Relaxed structures: I23 Bi12GeO20(100) on I-43d Bi4Ge3O12(100)

1 cell of Bi12GeO20(100) on 1 of Bi4Ge3O12(100), with [010] along [001]; the film is strained by +3.5% and +3.5% in the plane and −1.4% along its normal. The learned potential PET-MAD placed the film on the substrate, for up to three pairs of terminations. DFT then relaxed up to 6 Å on each side of the interface, with the rest of the substrate held and the rest of the film rigid, and the same atoms of each slab alone.

The interface (76 Bi, 25 Ge and 164 O atoms), relaxed in r2SCAN+rVV10:
265
Lattice="10.468 0 0 0 10.468 0 0 0 53.76" pbc="T T F"
O 9.669 2.538 7.046
Ge 9.348 2.388 8.636
O 3.256 8.94 9.193
O 8.295 1.269 9.432
O 1.528 1.192 9.632
Bi 6.042 0.765 9.687
Bi 9.123 9.409 9.672
O 10.043 3.359 9.938
O 5.936 2.961 10.014
O 7.115 9.294 10.106
Ge 2.521 10.261 10.067
O 9.264 7.376 10.323
O 4.109 5.184 10.402
Bi 1.587 3.169 10.609
O 1.283 5.752 10.665
Bi 3.125 7.117 10.678
O 3.936 0.549 10.885
O 1.407 9.272 11.031
Ge 5.176 4.006 11.148
Ge 10.341 6.527 11.369
O 9.271 10.016 11.714
O 6.51 0.928 11.803
O 6.502 4.785 12.069
Bi 8.541 3.481 12.169
O 9.123 5.561 12.209
Bi 7.015 6.954 12.179
O 4.261 3.139 12.429
O 0.398 3.256 12.521
O 4.772 7.237 12.522
Ge 7.817 0.037 12.581
O 0.577 7.413 12.738
Bi 4.319 0.967 12.973
O 2.165 1.359 13.048
Bi 0.817 9.573 13.06
O 2.978 9.214 13.303
O 7.204 9.113 13.46
O 8.497 1.341 13.55
Ge 1.306 2.617 13.909
Ge 3.906 7.881 13.92
O 8.594 3.926 14.308
O 7.108 6.542 14.308
O 2.214 3.925 14.648
O 3.02 6.543 14.648
Bi 4.357 4.357 14.782
Bi 0.877 6.111 14.782
O 0.403 1.874 15.213
O 4.491 2.214 15.214
Ge 7.851 5.234 15.214
O 0.743 8.254 15.214
O 4.831 8.594 15.213
Bi 8.728 1.74 15.645
Bi 6.974 8.728 15.645
O 6.542 0.403 15.78
O 9.16 10.065 15.78
O 6.543 4.491 16.119
O 9.159 5.976 16.12
Ge 5.234 1.308 16.522
Ge 0 9.159 16.522
O 3.925 4.491 16.925
O 1.309 5.976 16.925
O 3.926 0.403 17.265
O 1.308 10.065 17.265
Bi 1.74 1.74 17.399
Bi 3.494 8.728 17.399
O 10.065 1.874 17.831
O 5.976 2.214 17.83
Ge 2.617 5.234 17.831
O 9.725 8.254 17.83
O 5.637 8.594 17.831
Bi 6.111 4.357 18.262
Bi 9.591 6.111 18.262
O 8.254 3.925 18.397
O 7.448 6.543 18.397
O 1.874 3.926 18.736
O 3.36 6.542 18.736
Ge 9.159 2.617 19.139
Ge 6.543 7.851 19.139
O 1.874 1.308 19.542
O 3.36 9.16 19.542
O 8.254 1.309 19.882
O 7.448 9.159 19.882
Bi 6.111 0.877 20.016
Bi 9.591 9.591 20.016
Ge 2.617 0 20.448
O 5.976 3.02 20.448
O 10.065 3.36 20.447
O 5.637 7.108 20.447
O 9.725 7.448 20.448
Bi 1.74 3.494 20.879
Bi 3.494 6.974 20.879
O 3.926 4.831 21.014
O 1.308 5.637 21.014
O 1.286 9.739 21.316
O 3.863 0.765 21.428
Ge 5.231 3.925 21.775
Ge 10.466 6.537 21.759
O 9.139 9.654 22.123
O 6.55 0.738 22.17
Bi 8.674 3.466 22.399
O 9.175 5.565 22.432
O 6.523 4.871 22.458
Bi 6.981 7.015 22.691
O 0.293 3.071 22.887
Ge 7.84 10.398 23.048
O 4.577 3.013 23.141
O 0.677 7.46 23.089
O 4.84 7.059 23.291
Bi 4.287 0.859 23.533
O 2.994 9.175 23.475
Bi 0.823 9.615 23.455
O 8.806 1.169 23.868
O 2.235 1.391 24.003
O 7.131 9.105 23.954
Ge 1.29 2.849 24.317
O 2.204 4.351 24.28
O 8.284 3.767 24.516
Ge 3.907 8.024 24.45
O 7.436 6.561 24.747
Bi 4.14 4.721 25.096
O 2.992 6.709 25.264
Bi 0.846 6.284 25.443
Ge 7.739 5.067 25.549
O 0.664 8.401 25.596
O 4.697 8.983 25.633
Bi 8.769 1.926 25.815
O 0.378 2.791 25.792
O 7.107 0.393 26.166
Bi 6.784 8.743 26.253
O 6.29 4.499 26.422
O 10.18 0.298 26.452
O 3.212 4.007 26.883
O 8.835 5.167 26.911
Ge 10.345 9.078 27.012
O 4.738 1.634 27.477
O 1.068 6.453 27.595
O 8.921 8.374 27.607
Bi 6.683 1.172 28.221
Ge 3.892 3.002 28.161
Bi 0.602 1.228 28.309
O 1.062 9.559 28.31
O 6.294 6.806 28.416
O 6.146 9.611 28.385
Bi 0.349 4.732 28.488
Bi 7.037 4.881 28.479
O 2.63 2.312 29.188
O 4.933 3.998 29.198
O 9.181 0.721 29.302
O 9.289 5.634 29.667
Bi 7.132 8.163 29.846
Bi 3.611 6.415 29.885
Bi 4.082 10.057 29.907
O 1.776 5.112 30.142
Bi 0.352 8.298 30.204
O 5.761 0.954 30.311
O 0.107 2.816 30.69
O 2.363 8.027 30.666
O 5.164 8.36 30.705
O 7.654 3.185 30.816
O 7.017 6.186 31.234
O 0.596 10.225 31.204
Bi 9.309 1.155 31.331
Bi 5.663 2.844 31.433
Bi 2.029 3.269 31.387
Bi 8.722 4.948 31.568
O 3.992 5.737 31.821
O 3.634 0.314 31.853
O 10.171 7.302 32.232
O 8.021 9.29 32.199
Bi 5.708 6.403 33.049
Bi 1.955 10.188 33.046
O 6.416 1.658 33.087
O 1.238 4.46 33.094
Ge 9.062 8.291 33.219
O 1.253 1.674 33.282
O 6.407 4.447 33.279
Bi 1.914 6.425 33.338
Bi 5.74 10.16 33.34
O 8.133 7.174 34.242
O 9.985 9.414 34.241
O 3.95 0.36 34.502
O 3.698 5.754 34.495
Bi 8.825 1.146 34.936
Bi 9.296 4.963 34.928
Bi 1.959 2.921 35.04
Bi 5.704 3.203 35.037
O 0.628 6.255 35.15
O 7.017 10.334 35.155
O 7.646 2.895 35.717
O 0.013 3.226 35.714
O 5.248 8.122 35.686
O 2.406 8.466 35.683
O 1.789 1.019 36.205
O 5.864 5.097 36.207
Bi 4.103 6.399 36.419
Bi 0.455 8.128 36.379
Bi 7.197 8.456 36.386
Bi 3.55 10.192 36.427
O 8.901 5.641 36.844
O 9.224 0.476 36.857
O 4.924 2.105 37.171
O 2.73 4.007 37.172
Bi 0.474 1.169 38.033
Bi 7.189 4.954 38.03
O 1.182 6.892 38.07
O 6.472 9.694 38.078
Ge 3.828 3.057 38.203
Bi 7.148 1.191 38.321
Bi 0.506 4.926 38.324
O 6.487 6.908 38.266
O 1.173 9.681 38.262
O 2.899 1.94 39.225
O 4.751 4.18 39.224
O 8.932 0.52 39.479
O 9.184 5.594 39.486
Bi 3.591 6.38 39.92
Bi 4.062 10.197 39.911
Bi 7.193 8.155 40.024
Bi 0.47 8.437 40.02
O 5.862 1.021 40.134
O 1.783 5.099 40.139
O 0.014 2.888 40.669
O 7.64 3.232 40.667
O 2.412 8.129 40.701
O 5.247 8.46 40.697
O 7.023 6.253 41.189
O 0.63 10.331 41.191
Bi 9.337 1.165 41.403
Bi 5.689 2.894 41.362
Bi 1.963 3.222 41.369
Bi 8.784 4.958 41.41
O 3.656 0.43 41.806
O 3.998 5.685 41.816
O 9.949 7.166 42.153
O 8.156 9.419 42.153
Bi 5.656 6.393 43.017
Bi 2.002 10.2 43.019
O 6.397 1.699 43.059
O 1.258 4.417 43.07
O 1.253 1.708 43.222
O 6.402 4.419 43.234
Ge 9.059 8.298 43.15
Bi 1.89 6.385 43.28
Bi 5.755 10.201 43.27
O 10.229 9.101 44.231
O 7.906 7.499 44.253
O 3.996 0.375 44.414
O 3.646 5.749 44.426
Bi 1.802 2.7 45.05
Bi 5.822 3.437 45.056
O 0.667 6.343 45.066
O 6.96 10.261 45.068
Bi 8.753 1.012 45.233
Bi 9.334 5.153 45.259
O 5.156 8.235 45.667
O 2.504 8.357 45.698
O 7.63 2.789 45.808
O 10.438 3.318 45.769
O 1.67 0.711 45.883
O 5.972 5.41 45.893
Bi 0.28 8.291 46.218
Bi 7.364 8.342 46.228
Bi 4.155 6.516 46.283
Bi 3.491 10.1 46.28
O 9.135 6.71 46.701
O 8.98 9.918 46.673

The strained slab of I23 Bi12GeO20(100) alone (48 Bi, 4 Ge and 80 O atoms), relaxed in r2SCAN+rVV10:
132
Lattice="10.468 0 0 0 10.468 0 0 0 33.6" pbc="T T F"
O 4.852 1.913 7.182
O 2.793 4.189 7.182
Bi 6.692 1.048 8
Ge 3.823 3.052 8.012
Bi 0.955 5.06 8.003
O 1.543 7.002 8.047
O 6.104 9.574 8.049
Bi 7.07 4.695 8.349
Bi 0.576 1.414 8.351
O 6.173 6.532 8.514
O 1.475 10.044 8.509
O 2.723 2.089 9.049
O 4.925 4.017 9.045
O 9.12 0.516 9.128
O 8.995 5.594 9.125
Bi 7.061 8.175 9.54
Bi 0.591 8.402 9.54
Bi 3.751 6.514 9.614
Bi 3.902 10.064 9.612
O 5.901 1.107 9.954
O 1.746 5.004 9.958
O 0.274 2.442 10.261
O 7.372 3.668 10.259
O 2.5 8.23 10.427
O 5.152 8.348 10.428
Bi 9.243 0.857 11.191
Bi 5.592 2.919 11.169
Bi 2.053 3.189 11.172
Bi 8.873 5.249 11.186
O 7.17 6.463 11.163
O 0.481 10.117 11.161
O 3.624 0.381 11.549
O 4.034 5.731 11.549
O 10.049 7.196 11.928
O 8.069 9.376 11.926
O 6.413 1.653 12.821
O 1.235 4.455 12.828
Bi 5.705 6.399 12.784
Bi 1.953 10.184 12.781
O 1.25 1.669 13.017
O 6.405 4.442 13.013
Ge 9.059 8.286 12.954
Bi 1.911 6.421 13.072
Bi 5.737 10.155 13.075
O 8.13 7.169 13.976
O 9.982 9.409 13.975
O 3.948 0.355 14.237
O 3.695 5.749 14.23
Bi 8.823 1.141 14.671
Bi 9.293 4.958 14.662
Bi 1.956 2.916 14.775
Bi 5.701 3.198 14.771
O 0.625 6.25 14.885
O 7.014 10.329 14.89
O 0.011 3.222 15.448
O 5.245 8.117 15.42
O 2.403 8.461 15.418
O 7.644 2.89 15.452
O 1.787 1.014 15.94
O 5.861 5.092 15.941
Bi 0.452 8.123 16.113
Bi 7.194 8.452 16.12
Bi 4.1 6.394 16.154
Bi 3.547 10.187 16.161
O 9.222 0.472 16.592
O 8.898 5.636 16.579
O 4.921 2.101 16.905
O 2.727 4.002 16.907
Bi 0.471 1.165 17.768
Bi 7.186 4.95 17.764
O 1.179 6.887 17.805
O 6.469 9.689 17.812
Ge 3.825 3.052 17.938
O 6.484 6.903 18
O 1.171 9.676 17.997
Bi 7.145 1.187 18.056
Bi 0.503 4.921 18.058
O 2.896 1.935 18.96
O 4.748 4.175 18.959
O 8.929 0.515 19.214
O 9.182 5.589 19.22
Bi 4.059 10.193 19.646
Bi 3.589 6.375 19.655
Bi 7.19 8.15 19.759
Bi 0.467 8.432 19.755
O 5.859 1.016 19.869
O 1.78 5.095 19.874
O 0.011 2.883 20.404
O 7.637 3.227 20.401
O 2.41 8.124 20.435
O 5.245 8.456 20.432
O 7.021 6.248 20.923
O 0.627 10.326 20.925
Bi 9.334 1.16 21.137
Bi 5.686 2.889 21.097
Bi 1.96 3.218 21.104
Bi 8.781 4.953 21.145
O 3.654 0.426 21.541
O 3.996 5.68 21.551
O 9.947 7.162 21.888
O 8.154 9.415 21.887
O 6.394 1.694 22.794
O 1.255 4.412 22.805
Bi 5.654 6.388 22.752
Bi 2 10.195 22.754
Ge 9.056 8.293 22.885
O 1.251 1.703 22.957
O 6.399 4.414 22.969
Bi 1.887 6.38 23.014
Bi 5.752 10.197 23.005
O 7.903 7.494 23.988
O 10.226 9.096 23.965
O 3.993 0.371 24.149
O 3.643 5.745 24.161
Bi 1.799 2.696 24.785
Bi 5.819 3.433 24.791
O 0.664 6.338 24.801
O 6.957 10.256 24.803
Bi 8.75 1.007 24.967
Bi 9.331 5.148 24.994
O 5.153 8.23 25.401
O 2.501 8.352 25.433
O 7.627 2.784 25.542
O 10.435 3.313 25.503
O 1.667 0.706 25.618
O 5.969 5.406 25.628
Bi 4.153 6.511 26.017
Bi 0.278 8.287 25.953
Bi 7.361 8.337 25.962
Bi 3.489 10.095 26.014
O 9.132 6.705 26.436
O 8.977 9.914 26.408

The interface (76 Bi, 25 Ge and 164 O atoms), relaxed in r2SCAN+rVV10:
265
Lattice="10.468 0 0 0 10.468 0 0 0 53.76" pbc="T T F"
O 9.669 2.538 6.654
Ge 9.348 2.388 8.244
O 3.256 8.94 8.8
O 8.295 1.269 9.04
O 1.528 1.192 9.24
Bi 6.042 0.765 9.295
Bi 9.123 9.409 9.28
O 10.043 3.359 9.546
O 5.936 2.961 9.622
O 7.115 9.294 9.714
Ge 2.521 10.261 9.675
O 9.264 7.376 9.931
O 4.109 5.184 10.009
Bi 1.587 3.169 10.217
O 1.283 5.752 10.273
Bi 3.125 7.117 10.286
O 3.936 0.549 10.493
O 1.407 9.272 10.639
Ge 5.176 4.006 10.756
Ge 10.341 6.527 10.977
O 9.271 10.016 11.322
O 6.51 0.928 11.411
O 6.502 4.785 11.678
Bi 8.541 3.481 11.777
O 9.123 5.561 11.817
Bi 7.015 6.954 11.787
O 4.261 3.139 12.037
O 0.398 3.256 12.129
O 4.772 7.237 12.13
Ge 7.817 0.037 12.189
O 0.577 7.413 12.346
Bi 4.319 0.967 12.581
O 2.165 1.359 12.656
Bi 0.817 9.573 12.668
O 2.978 9.214 12.911
O 7.204 9.113 13.068
O 8.497 1.341 13.158
Ge 1.306 2.617 13.517
Ge 3.906 7.881 13.528
O 8.594 3.926 13.916
O 7.108 6.542 13.916
O 2.214 3.925 14.256
O 3.02 6.543 14.256
Bi 4.357 4.357 14.39
Bi 0.877 6.111 14.39
O 0.403 1.874 14.821
O 4.491 2.214 14.822
Ge 7.851 5.234 14.822
O 0.743 8.254 14.822
O 4.831 8.594 14.821
Bi 8.728 1.74 15.253
Bi 6.974 8.728 15.253
O 6.542 0.403 15.388
O 9.16 10.065 15.388
O 6.543 4.491 15.727
O 9.159 5.976 15.727
Ge 5.234 1.308 16.13
Ge 0 9.159 16.13
O 3.925 4.491 16.533
O 1.309 5.976 16.533
O 3.926 0.403 16.873
O 1.308 10.065 16.873
Bi 1.74 1.74 17.007
Bi 3.494 8.728 17.007
O 10.065 1.874 17.439
O 5.976 2.214 17.438
Ge 2.617 5.234 17.439
O 9.725 8.254 17.438
O 5.637 8.594 17.439
Bi 6.111 4.357 17.87
Bi 9.591 6.111 17.87
O 8.254 3.925 18.005
O 7.448 6.543 18.005
O 1.874 3.926 18.345
O 3.36 6.542 18.345
Ge 9.159 2.617 18.747
Ge 6.543 7.851 18.747
O 1.874 1.308 19.15
O 3.36 9.16 19.15
O 8.254 1.309 19.49
O 7.448 9.159 19.49
Bi 6.111 0.877 19.624
Bi 9.591 9.591 19.624
Ge 2.617 0 20.056
O 5.976 3.02 20.056
O 10.065 3.36 20.055
O 5.637 7.108 20.055
O 9.725 7.448 20.056
Bi 1.74 3.494 20.487
Bi 3.494 6.974 20.487
O 3.926 4.831 20.622
O 1.308 5.637 20.622
O 3.883 0.781 20.994
O 1.262 9.808 20.959
Ge 10.451 6.528 21.34
Ge 5.233 3.917 21.37
O 9.146 9.734 21.713
O 6.476 0.64 21.812
O 6.594 4.848 21.922
O 9.184 5.624 22.124
Bi 8.773 3.513 22.173
Bi 6.898 6.974 22.283
O 4.806 7.376 22.521
O 4.54 3.05 22.723
O 0.633 7.47 22.704
Ge 7.843 10.415 22.669
O 0.443 3.571 22.865
O 2.912 9.228 23.036
Bi 4.33 0.931 23.118
Bi 0.855 9.835 23.102
O 8.774 1.245 23.442
O 2.118 1.385 23.399
O 7.328 9.013 23.593
Ge 3.905 8.054 23.876
Ge 1.267 2.736 24.211
O 8.214 3.875 24.238
O 6.441 6.235 24.37
O 3.074 6.608 24.462
Bi 0.634 6.396 24.594
O 2.348 3.85 25.045
Bi 4.257 4.903 25.001
O 6.535 0.704 25.112
Ge 7.794 5.376 25.103
O 9.037 6.603 25.095
O 4.689 8.973 25.082
O 0.821 8.415 25.292
Bi 8.39 1.831 25.443
O 0.195 2.098 25.416
Bi 6.736 9.172 25.684
O 9.029 10.106 26.079
Ge 10.341 9.078 26.642
O 7.564 4.745 26.693
O 4.25 5.507 26.989
O 9.809 7.812 27.715
O 0.86 10.11 27.712
O 4.341 1.127 27.873
Bi 9.504 5.497 28.068
Bi 10.172 1.475 28.177
Bi 3.24 2.957 28.298
Bi 6.705 3.345 28.473
O 6.258 8.917 28.53
Bi 4.459 6.509 28.829
O 3.341 8.341 28.809
O 1.363 2.393 28.991
O 8.694 3.522 29.015
O 7.814 6.287 28.998
O 6.869 1.353 29.403
O 2.843 5.239 29.399
Bi 5.058 10.465 29.436
Bi 8.046 8.373 29.551
Bi 1.468 8.616 29.645
O 10.336 5.941 30.008
O 9.869 0.704 30.092
O 3.787 2.456 30.341
O 5.94 4.306 30.304
Bi 1.562 5.272 31.148
O 2.163 10.082 31.077
Bi 8.123 1.442 31.246
Ge 4.852 3.408 31.404
Bi 8.222 5.377 31.447
O 2.167 7.268 31.418
O 7.438 7.335 31.404
Bi 1.382 1.518 31.506
O 7.382 10.003 31.498
O 5.789 2.284 32.373
O 3.912 4.498 32.393
O 10.186 0.765 32.703
O 9.935 6.006 32.689
Bi 4.586 0.078 33.095
Bi 5.056 6.728 33.086
Bi 1.464 8.489 33.195
Bi 8.187 8.771 33.199
O 2.777 1.358 33.314
O 6.856 5.437 33.309
O 8.634 3.225 33.842
O 1.008 3.57 33.844
O 6.242 8.465 33.872
O 3.407 8.797 33.876
O 8.018 0.205 34.364
O 1.624 6.595 34.366
Bi 2.957 3.235 34.544
Bi 6.683 3.563 34.537
Bi 9.778 1.499 34.585
Bi 10.331 5.293 34.578
O 4.984 0.747 35.016
O 4.661 6.051 35.003
O 8.958 7.685 35.331
O 0.685 9.586 35.33
Bi 6.702 0.054 36.192
O 2.232 1.998 36.236
O 7.41 4.8 36.229
Bi 2.949 6.737 36.188
O 7.402 2.011 36.421
O 2.247 4.784 36.424
Ge 10.056 8.635 36.362
Bi 2.908 0.032 36.48
Bi 6.734 6.765 36.482
O 0.511 7.512 37.383
O 9.127 9.752 37.384
O 4.692 0.704 37.638
O 4.945 6.098 37.645
Bi 10.29 1.494 38.07
Bi 9.82 5.312 38.079
Bi 6.698 3.255 38.179
Bi 2.953 3.537 38.183
O 1.623 0.203 38.293
O 8.011 6.592 38.298
O 3.4 8.459 38.825
O 6.242 8.803 38.828
O 1.008 3.231 38.856
O 8.641 3.563 38.859
O 6.858 1.361 39.349
O 2.784 5.439 39.347
Bi 8.191 8.469 39.528
Bi 1.449 8.797 39.521
Bi 5.097 0.059 39.561
Bi 4.544 6.733 39.569
O 9.895 0.817 39.987
O 10.219 5.981 40
O 3.724 2.451 40.315
O 5.918 4.352 40.313
Bi 8.183 1.503 41.172
Bi 1.468 5.288 41.175
O 7.466 7.232 41.22
O 2.176 10.034 41.213
Ge 4.822 3.401 41.345
O 2.168 7.245 41.405
O 7.481 10.018 41.408
Bi 1.5 1.531 41.466
Bi 8.142 5.266 41.464
O 5.752 2.252 42.349
O 3.89 4.551 42.349
O 10.239 0.849 42.685
O 9.867 5.945 42.691
Bi 4.644 0.327 43.074
O 2.942 1.557 43.09
O 6.701 5.235 43.09
Bi 5.005 6.474 43.079
Bi 1.356 8.485 43.11
Bi 8.295 8.774 43.113
O 8.726 3.336 43.837
O 0.915 3.46 43.831
O 6.513 8.031 44.012
O 3.137 9.235 44.009
O 7.976 0.116 44.312
O 1.679 6.677 44.307
Bi 9.975 1.612 44.629
Bi 10.132 5.174 44.631
Bi 2.82 3.284 44.726
Bi 6.819 3.518 44.73
O 4.779 0.677 45.144
O 4.87 6.122 45.145
O 8.963 7.671 45.224
O 0.684 9.595 45.223
O 1.93 1.635 45.736
O 7.717 5.165 45.741
Bi 6.801 7.001 45.929
Bi 2.843 10.267 45.924
O 7.758 2.118 46.228
O 1.883 4.68 46.219
Bi 7.17 0.169 46.272
Bi 2.47 6.629 46.272
Ge 10.058 8.633 46.262
O 0.637 7.51 47.095
O 9.014 9.764 47.088

The strained slab of I23 Bi12GeO20(100) alone (48 Bi, 4 Ge and 80 O atoms), relaxed in r2SCAN+rVV10:
132
Lattice="10.468 0 0 0 10.468 0 0 0 33.6" pbc="T T F"
Bi 6.697 2.269 7.057
O 4.806 1.107 7.407
O 5.383 3.892 7.365
Bi 9.617 5.053 7.534
Bi 10.35 1.609 7.666
Bi 3.193 2.701 7.852
O 8.569 3.269 7.926
O 0.796 3.431 8.04
O 7.781 6.136 8.196
O 6.4 8.717 8.169
O 1.868 0.887 8.294
Bi 5.225 5.735 8.396
O 3.663 8.741 8.404
O 7.053 1.202 8.81
O 3.159 5.087 8.802
Bi 8.177 8.109 8.989
Bi 1.779 9.031 9.029
Bi 5.168 10.181 9.026
O 10.281 5.863 9.331
O 9.938 0.942 9.573
O 3.774 2.426 9.885
O 5.836 4.633 10.101
Bi 1.685 5.337 10.377
Bi 8.122 1.442 10.659
O 2.079 7.379 10.692
O 7.497 7.207 10.788
O 2.186 10.067 10.829
Ge 4.773 3.466 10.934
O 7.529 9.935 10.885
Bi 1.419 1.559 11.007
Bi 8.209 5.227 11.031
O 5.784 2.366 11.847
O 3.745 4.461 11.947
O 10.214 0.795 12.169
O 9.877 5.981 12.162
Bi 4.588 0.072 12.563
Bi 5.059 6.723 12.555
Bi 1.467 8.483 12.664
Bi 8.19 8.765 12.667
O 2.78 1.353 12.782
O 6.859 5.431 12.777
O 8.637 3.22 13.31
O 1.011 3.564 13.313
O 6.245 8.46 13.341
O 3.409 8.791 13.344
O 8.02 0.199 13.832
O 1.627 6.589 13.834
Bi 2.96 3.23 14.013
Bi 6.686 3.558 14.006
Bi 10.334 5.288 14.046
Bi 9.781 1.494 14.054
O 4.987 0.742 14.484
O 4.664 6.046 14.472
O 8.961 7.679 14.8
O 0.687 9.581 14.798
Bi 6.705 0.049 15.66
O 2.235 1.992 15.705
O 7.413 4.794 15.697
Bi 2.952 6.732 15.657
Ge 10.059 8.629 15.83
Bi 2.911 0.027 15.948
O 7.405 2.006 15.889
O 2.25 4.778 15.893
Bi 6.737 6.76 15.951
O 0.514 7.506 16.851
O 9.13 9.746 16.852
O 4.695 0.698 17.106
O 4.948 6.092 17.113
Bi 10.293 1.489 17.538
Bi 9.823 5.306 17.547
Bi 6.701 3.249 17.647
Bi 2.956 3.531 17.651
O 1.625 0.197 17.761
O 8.014 6.587 17.766
O 1.01 3.226 18.324
O 8.643 3.557 18.328
O 3.403 8.454 18.294
O 6.245 8.798 18.296
O 6.861 1.355 18.818
O 2.787 5.433 18.816
Bi 5.1 0.053 19.03
Bi 4.547 6.728 19.037
Bi 8.194 8.464 18.996
Bi 1.452 8.792 18.989
O 9.898 0.811 19.455
O 10.221 5.976 19.468
O 3.727 2.445 19.783
O 5.921 4.347 19.782
Bi 8.186 1.498 20.64
Bi 1.471 5.283 20.644
O 7.469 7.226 20.688
O 2.179 10.028 20.681
Ge 4.825 3.395 20.814
Bi 1.503 1.526 20.934
Bi 8.145 5.261 20.932
O 2.171 7.24 20.873
O 7.484 10.012 20.876
O 5.755 2.247 21.818
O 3.893 4.545 21.817
O 10.242 0.843 22.153
O 9.87 5.939 22.16
Bi 4.646 0.322 22.542
Bi 5.008 6.468 22.548
O 2.945 1.552 22.558
O 6.704 5.229 22.559
Bi 1.359 8.479 22.578
Bi 8.298 8.769 22.581
O 8.729 3.331 23.305
O 0.918 3.455 23.299
O 6.516 8.026 23.48
O 3.14 9.23 23.477
O 7.978 0.11 23.781
O 1.682 6.672 23.775
Bi 9.978 1.606 24.097
Bi 10.134 5.168 24.099
Bi 2.823 3.278 24.194
Bi 6.822 3.513 24.198
O 4.782 0.672 24.613
O 4.873 6.116 24.613
O 8.966 7.666 24.692
O 0.687 9.59 24.691
O 1.933 1.629 25.204
O 7.72 5.16 25.209
Bi 6.804 6.996 25.397
Bi 2.846 10.262 25.392
Bi 7.173 0.164 25.74
O 7.761 2.112 25.697
O 1.886 4.674 25.687
Bi 2.473 6.623 25.741
Ge 10.061 8.627 25.73
O 0.64 7.505 26.564
O 9.017 9.758 26.557
